Relaxed structures from a DFT study of the asymmetric 46.4° grain boundary (12 -11 5)/(16 -3 -5) (Σ29) in L12 Al3Sc

They can include metastable forms and reference structures, such as a clean host or a free molecule. Learned potentials proposed many of the starting structures, and made any amorphous part.

A form of the boundary (399 Al and 133 Sc atoms), relaxed in r2SCAN:
532
Lattice="12.2598 0 -0.0005 -5.4488 23.1975 -0.0029 5.6066 -5.5029 32.7948" pbc="T T T"
Al 6.13 0 0
Al 3.405 11.599 -0.003
Al 4.106 2.059 0.116
Sc 1.343 13.652 0.149
Al -0.705 15.685 0.19
Al 2.087 4.094 0.262
Sc -2.746 17.719 0.271
Al 0.041 6.133 0.419
Al 7.455 19.741 0.402
Al 10.231 8.175 0.538
Al 8.185 10.194 0.606
Sc 5.439 21.784 0.611
Al 8.848 0.624 0.742
Al 6.127 12.206 0.683
Al 4.043 14.289 0.847
Sc 6.822 2.678 0.877
Al 4.801 4.725 0.989
Al 2.005 16.329 0.959
Al -0.023 18.357 1.045
Sc 2.765 6.768 1.105
Al -2.043 20.396 1.133
Al 0.712 8.824 1.249
Al -4.068 22.462 1.282
Sc -1.354 10.856 1.385
Al 8.841 12.861 1.406
Sc 6.765 14.873 1.436
Al 11.619 1.28 1.452
Al 9.557 3.317 1.603
Al 7.508 5.354 1.746
Al 4.718 16.937 1.691
Al 5.485 7.399 1.83
Sc 2.691 18.987 1.826
Al 3.436 9.451 1.925
Al 0.692 21.051 1.934
Sc 4.111 -0.096 2.013
Al 1.346 11.523 2.093
Al 2.076 1.929 2.183
Al -0.709 13.532 2.205
Al -2.759 15.557 2.215
Sc 0.043 3.969 2.312
Al 7.422 17.57 2.263
Al 10.251 5.995 2.45
Al 5.404 19.592 2.504
Sc 8.208 8.019 2.602
Al 6.15 10.065 2.632
Al 3.405 21.653 2.682
Al 6.83 0.526 2.799
Sc 4.056 12.143 2.757
Al 4.804 2.565 2.962
Al 1.982 14.202 2.977
Sc -0.063 16.214 2.972
Al 2.769 4.613 3.056
Al -2.042 18.254 3.07
Sc -4.111 20.269 3.054
Al 0.758 6.654 3.165
Al -1.323 8.709 3.319
Al 8.864 10.698 3.406
Al 6.784 12.698 3.441
Al 6.201 22.329 3.358
Sc 9.604 1.137 3.463
Al 4.733 14.801 3.61
Al 7.531 3.221 3.699
Sc 5.471 5.243 3.804
Al 2.633 16.845 3.8
Al 3.482 7.322 3.869
Al 0.612 18.914 3.883
Al -1.373 20.908 3.856
Sc 1.391 9.371 3.963
Al 7.419 15.392 4.003
Al 2.105 -0.264 4.08
Al 12.333 1.777 4.233
Al -0.678 11.411 4.218
Sc 9.477 13.374 4.202
Al 10.224 3.824 4.33
Al 8.212 5.821 4.572
Al 6.219 7.85 4.638
Sc 5.344 17.42 4.588
Al 3.393 19.535 4.635
Al 4.092 10.028 4.677
Al 4.675 0.378 4.818
Al 8.208 17.922 4.847
Sc 1.343 21.608 4.801
Al 1.982 12.11 4.901
Sc 2.757 2.466 4.996
Al 0.814 4.525 5.12
Sc 10.991 6.529 5.106
Al -0.079 14.204 5.109
Al -2.187 16.072 5.062
Al 6.146 20.148 5.089
Al 7.681 1.067 5.408
Al 8.968 8.535 5.431
Sc 6.841 10.443 5.413
Al 4.245 22.121 5.428
Al 4.739 12.633 5.46
Al -3.359 20.333 5.672
Al 5.465 3.139 5.824
Al 0.202 17.112 5.82
Al 1.541 7.259 5.887
Sc 2.706 14.742 5.856
Al 3.461 5.231 5.954
Sc 12.503 -0.537 6.209
Al 10.329 1.538 6.205
Al -0.668 9.209 6.243
Al 7.386 12.987 6.225
Al -0.721 19.897 6.233
Al 9.564 11.149 6.301
Al 2.863 17.484 6.528
Sc 4.28 8.032 6.633
Al 2.017 10.063 6.622
Sc 7.468 15.709 6.627
Sc 8.223 3.619 6.706
Al 11.067 4.227 6.812
Al 6.175 5.728 6.768
Al 0.617 2.252 6.908
Al -2.337 14.072 6.95
Al 6.908 18.444 6.963
Al 1.787 19.76 7.037
Al 5.853 0.817 7.116
Sc -0.08 12.102 7.115
Al 8.956 6.422 7.212
Al 7.904 -0.85 7.431
Al 4.857 10.838 7.408
Sc -2.553 18.064 7.48
Sc 4.602 19.927 7.453
Al 7.154 8.307 7.645
Al 5.107 14.045 7.619
Al -0.121 6.615 7.744
Al 4.99 16.811 7.824
Sc 2.951 0.813 7.914
Al -2.71 21.163 7.945
Al 2.591 3.695 8.085
Sc 0.145 15.331 8.095
Al 10.376 -0.41 8.274
Al 7.59 11.044 8.294
Al 0.061 18.219 8.5
Sc 2.691 6.531 8.551
Al 10.364 2.391 8.689
Sc 2.855 12.373 8.714
Al 7.724 13.87 8.745
Sc 0.07 21.194 8.751
Al 2.79 9.375 8.922
Sc 5.498 3.589 8.984
Al 10.317 8.054 9.019
Al 2.886 15.246 9.007
Al 10.274 5.115 9.07
Al 10.293 10.877 9.093
Al 7.679 16.8 9.065
Al 7.595 19.683 9.132
Al 12.993 -0.686 9.224
Al 5.424 6.559 9.311
Sc 2.793 18.14 9.408
Al 5.326 0.756 9.501
Al -1.841 13.626 9.498
Al 12.99 2.188 9.588
Sc 5.542 9.409 9.709
Al 2.817 20.991 9.712
Al 0.708 4.969 9.782
Al 5.559 12.297 9.835
Al -1.92 16.59 9.814
Sc 8.183 0.737 9.857
Al 0.683 7.948 10.011
Al 0.662 10.81 10.027
Al -1.972 19.495 10.038
Al 8.215 3.591 10.079
Sc 8.172 6.505 10.243
Sc 5.586 15.198 10.181
Al 3.387 -0.825 10.319
Al 0.81 13.61 10.335
Al 5.553 18.121 10.281
Al 3.372 2.17 10.484
Al 8.267 9.353 10.504
Sc 5.511 20.974 10.64
Al 3.479 4.95 10.716
Al 0.819 16.529 10.683
Al 10.94 0.628 10.872
Sc 8.272 12.182 10.902
Al 3.49 7.802 11.021
Al 0.763 19.451 10.988
Sc 10.972 3.486 11.239
Al 3.473 10.763 11.175
Al 8.3 15.076 11.191
Al 6.24 -0.923 11.312
Al 10.94 6.397 11.391
Al 3.486 13.602 11.36
Al 6.246 2.114 11.52
Sc 8.283 17.97 11.455
Al 6.187 4.908 11.607
Sc 10.952 9.247 11.579
Al 8.225 20.85 11.614
Al 3.518 16.495 11.666
Sc 13.66 0.53 11.85
Al -1.254 12.094 11.779
Al 6.203 7.769 11.915
Al 3.496 19.371 11.943
Sc -1.22 14.969 12.034
Al 1.417 3.414 12.117
Al 8.927 -0.927 12.184
Al 6.213 10.649 12.176
Sc 1.43 6.284 12.314
Al -1.246 17.862 12.298
Al 8.903 1.941 12.415
Al 6.219 13.515 12.422
Al 1.426 9.174 12.511
Al 8.888 4.832 12.641
Sc -1.297 20.754 12.564
Sc 1.44 12.042 12.734
Al 6.225 16.407 12.69
Al 4.164 0.463 12.768
Al 8.912 7.689 12.878
Al 6.199 19.295 12.91
Sc 4.147 3.348 13.03
Al 1.475 14.905 12.977
Al 8.941 10.55 13.132
Al 11.641 -1.025 13.165
Sc 1.466 17.79 13.245
Al 4.162 6.209 13.259
Al 11.647 1.843 13.435
Al 8.966 13.435 13.392
Sc 4.158 9.096 13.492
Al 1.446 20.671 13.531
Al 11.644 4.749 13.669
Al 4.168 11.966 13.725
Al 8.967 16.306 13.657
Sc 6.889 0.383 13.771
Al 11.647 7.614 13.876
Al 8.945 19.207 13.901
Al 6.874 3.268 14.003
Sc 4.176 14.836 13.956
Al 2.117 -1.104 14.126
Al -0.592 10.483 14.092
Sc 6.877 6.132 14.215
Al 4.171 17.72 14.225
Al -0.578 13.349 14.325
Al 2.114 1.771 14.365
Al 6.888 9.002 14.459
Sc 4.164 20.608 14.479
Al 2.113 4.661 14.605
Al -0.576 16.229 14.573
Al 9.603 0.295 14.728
Sc 6.903 11.874 14.703
Al 2.115 7.538 14.831
Al -0.588 19.116 14.832
Al 6.903 14.757 14.944
Sc 9.598 3.177 14.953
Al 4.839 -1.185 15.074
Al 2.123 10.406 15.052
Al 9.599 6.055 15.192
Sc 6.897 17.643 15.201
Al 4.832 1.696 15.313
Al 2.135 13.276 15.285
Sc 9.612 8.925 15.432
Al 6.886 20.529 15.44
Al 2.137 16.149 15.53
Al 4.838 4.578 15.555
Sc 12.325 0.215 15.691
Al 9.627 11.792 15.667
Al 4.84 7.453 15.788
Al 2.132 19.033 15.786
Al 12.322 3.095 15.936
Sc 9.632 14.669 15.911
Al 7.568 -1.27 16.037
Al 4.846 10.326 16.029
Sc 12.327 5.973 16.167
Al 9.625 17.554 16.158
Al 7.564 1.62 16.287
Al 4.853 13.195 16.26
Sc 2.803 -2.754 16.397
Al 0.078 8.845 16.394
Al 7.564 4.5 16.531
Al 4.854 16.074 16.505
Al 2.792 0.141 16.634
Sc 0.091 11.722 16.625
Al 7.571 7.368 16.763
Al 4.849 18.965 16.755
Sc 2.786 3.025 16.881
Al 0.096 14.6 16.856
Al 10.285 -1.339 17.005
Al 7.577 10.242 17.004
Al 2.79 5.902 17.124
Sc 0.092 17.479 17.1
Al 7.58 13.116 17.237
Al 10.281 1.545 17.262
Al 5.532 -2.834 17.351
Sc 2.806 8.77 17.36
Al 10.282 4.418 17.506
Al 7.586 15.999 17.479
Sc 5.521 0.051 17.591
Al 2.818 11.639 17.6
Al 10.295 7.288 17.739
Al 7.578 18.88 17.718
Al 5.515 2.937 17.848
Sc 2.82 14.517 17.838
Al 13.006 -1.422 17.96
Al 10.303 10.157 17.961
Sc 5.515 5.821 18.088
Al 2.814 17.4 18.063
Al 12.993 1.466 18.219
Al 10.305 13.034 18.186
Sc 8.253 -2.914 18.312
Al 5.529 8.692 18.332
Al 10.303 15.924 18.427
Al 12.996 4.345 18.466
Al 8.246 -0.025 18.567
Sc 5.541 11.563 18.577
Al 13.01 7.211 18.7
Al -1.959 18.798 18.666
Sc 8.241 2.858 18.836
Al 5.543 14.427 18.788
Al 3.473 -1.512 18.891
Al 0.77 10.081 18.916
Sc 5.529 17.312 19.021
Al 3.45 1.388 19.134
Al 8.25 5.729 19.066
Al 0.773 12.946 19.123
Al 10.971 -2.977 19.261
Sc 8.259 8.599 19.3
Al 3.452 4.259 19.399
Al 0.77 15.852 19.356
Sc 10.951 -0.096 19.546
Al 8.255 11.485 19.532
Al 0.777 18.72 19.626
Al 3.476 7.144 19.659
Al 10.943 2.789 19.815
Sc 8.271 14.347 19.762
Al 6.218 -1.6 19.882
Al 3.505 10.006 19.914
Al 8.253 17.232 20.024
Al 6.193 1.288 20.102
Sc 10.978 5.653 20.057
Sc 13.715 -3.059 20.227
Al 3.53 12.863 20.15
Al 10.992 8.521 20.281
Al 6.199 4.179 20.37
Al 3.515 15.754 20.376
Al 13.663 -0.168 20.493
Sc 10.987 11.41 20.478
Al 6.205 7.046 20.616
Al 3.49 18.622 20.608
Al 11 14.281 20.675
Al 8.922 -1.676 20.848
Sc 13.637 2.726 20.757
Al 6.214 9.925 20.876
Sc -1.243 17.164 20.942
Al 13.671 5.6 21.012
Al 8.899 1.2 21.125
Al 4.193 -3.155 21.178
Sc 1.465 8.448 21.212
Al 6.231 12.786 21.184
Sc 4.135 -0.275 21.336
Al 6.171 15.581 21.271
Al 8.932 4.093 21.431
Al 1.478 11.297 21.401
Al 6.178 18.618 21.479
Al 4.118 2.619 21.6
Al 8.945 6.932 21.617
Sc 1.445 14.208 21.553
Al 11.654 -1.756 21.804
Al 8.928 9.893 21.77
Sc 4.146 5.513 21.889
Al 1.478 17.067 21.919
Al 11.599 1.166 22.109
Al 8.939 12.744 22.076
Sc 6.907 -3.279 22.151
Al 4.151 8.342 22.287
Al 9.045 15.525 22.308
Al 6.864 -0.426 22.511
Al 11.608 4.084 22.456
Sc 4.246 11.19 22.548
Al 9.031 18.52 22.473
Sc 6.831 2.497 22.611
Al 4.202 14.104 22.713
Al 14.39 -1.8 22.754
Al 11.755 6.885 22.764
Al 11.735 9.747 22.781
Sc 4.235 16.957 22.935
Al 14.338 1.104 22.977
Al 6.859 5.397 22.957
Al 11.709 12.726 23.009
Al 9.6 -3.297 23.08
Sc 6.876 8.286 23.083
Al -0.572 15.507 23.204
Al 14.258 4.068 23.294
Al 7.092 16.939 23.29
Sc 9.625 -0.446 23.384
Al 6.994 11.136 23.48
Al -0.576 18.381 23.568
Al 4.822 -1.989 23.66
Al 4.738 0.895 23.727
Al 2.124 6.818 23.698
Al 2.144 12.58 23.721
Al 9.532 2.449 23.785
Al 2.1 9.641 23.772
Sc 6.92 14.105 23.807
Al 9.628 8.32 23.87
Sc 12.347 -3.499 24.04
Al 4.693 3.824 24.047
Sc 9.563 5.321 24.078
Al 2.054 15.304 24.103
Sc 9.726 11.163 24.24
Al 12.356 -0.524 24.292
Al 4.828 6.651 24.498
Al 2.041 18.104 24.518
Sc 12.273 2.364 24.697
Al 9.827 14 24.706
Al 15.128 -3.468 24.847
Sc 9.467 16.882 24.878
Al 7.428 0.883 24.968
Al 12.539 11.08 25.047
Al 5.264 9.388 25.147
Al 7.311 3.649 25.173
Sc 7.815 -2.232 25.339
Sc 14.971 -0.37 25.312
Al 7.56 6.857 25.383
Al 4.513 18.545 25.36
Al 3.462 11.273 25.58
Sc 12.498 5.592 25.677
Al 6.564 16.878 25.675
Al 10.63 -2.065 25.754
Al 5.509 -0.749 25.828
Al 14.754 3.622 25.842
Al 11.8 15.442 25.884
Al 6.242 11.967 26.024
Al 1.351 13.468 25.98
Sc 4.195 14.076 26.085
Sc 4.949 1.986 26.165
Al 10.4 7.631 26.17
Sc 8.137 9.662 26.159
Al 9.554 0.211 26.264
Al 2.853 6.545 26.491
Al 13.086 8.485 26.549
Al 13.138 -2.202 26.559
Al 5.032 4.707 26.567
Al 2.088 16.157 26.587
Sc -0.086 18.232 26.582
Al 8.957 12.464 26.837
Sc 9.712 2.952 26.936
Al 10.877 10.435 26.905
Al 12.215 0.583 26.971
Al 6.953 14.556 26.968
Al 15.776 -2.638 27.12
Al 7.679 5.062 27.332
Al 8.173 -4.426 27.364
Sc 5.576 7.252 27.378
Al 3.45 9.159 27.361
Al 4.736 16.628 27.383
Al 6.271 -2.454 27.702
Al 14.604 1.622 27.729
Al 12.497 3.491 27.682
Sc 1.427 11.166 27.685
Al 11.604 13.169 27.671
Sc 9.661 15.229 27.796
Al 4.209 -0.227 27.945
Al 10.436 5.585 27.891
Sc 11.075 -3.913 27.991
Al 7.743 17.316 27.974
Al 8.325 7.666 28.115
Al 9.025 -1.841 28.156
Sc 7.074 0.274 28.203
Al 6.199 9.844 28.153
Al 4.205 11.873 28.22
Al 2.194 13.871 28.461
Sc 2.941 4.32 28.589
Al 13.095 6.283 28.574
Al 0.084 15.917 28.559
Al 10.313 17.958 28.711
Al 4.998 2.303 28.789
Sc 11.026 8.323 28.828
Al 13.79 -3.213 28.935
Al 11.806 -1.22 28.908
Al 8.936 10.373 28.922
Al 9.785 0.849 28.991
Sc 6.946 12.452 28.987
Al 4.887 14.474 29.092
Al 7.685 2.894 29.182
Sc 2.814 16.558 29.328
Al 6.217 -4.634 29.433
Al 5.633 4.996 29.351
Al 3.553 6.997 29.385
Al 13.741 8.986 29.473
Al 11.659 11.041 29.626
Sc 16.528 -2.575 29.737
Al 14.459 -0.559 29.721
Al 9.649 13.082 29.736
Sc 12.481 1.481 29.819
Al 10.436 3.493 29.814
Al 7.614 15.13 29.83
Sc 8.361 5.551 30.034
Al 5.587 17.169 29.992
Al 9.012 -3.958 30.109
Al 6.267 7.63 30.16
Sc 4.21 9.676 30.19
Al 7.014 -1.897 30.287
Al 2.167 11.699 30.342
Al 4.996 0.125 30.528
Sc 12.375 13.726 30.48
Al 15.176 2.137 30.576
Al 13.126 4.162 30.587
Al 10.341 15.765 30.609
Al 11.072 6.171 30.698
Sc 8.307 17.791 30.779
Al 11.725 -3.356 30.857
Al 8.981 8.244 30.867
Sc 9.727 -1.292 30.966
Al 6.933 10.296 30.961
Al 4.909 12.34 31.046
Al 7.699 0.757 31.1
Al 2.861 14.378 31.188
Al 0.799 16.414 31.34
Sc 5.652 2.822 31.356
Al 3.577 4.834 31.385
Sc 13.771 6.839 31.407
Al 16.486 -4.767 31.51
Al 11.706 8.871 31.542
Al 14.46 -2.702 31.658
Al 12.441 -0.663 31.746
Sc 9.652 10.927 31.687
Al 10.413 1.366 31.832
Al 7.616 12.97 31.802
Al 8.374 3.406 31.945
Sc 5.596 15.017 31.915
Al 3.57 17.071 32.049
Al 6.291 5.489 32.108
Sc 6.979 -4.09 32.181
Al 4.233 7.5 32.186
Al 2.186 9.52 32.254
Al 4.963 -2.046 32.389
Al 12.376 11.562 32.372
Sc 15.163 -0.024 32.521
Al 10.33 13.601 32.53
Al 13.122 2.009 32.601
Sc 11.075 4.043 32.643
Al 8.312 15.635 32.675
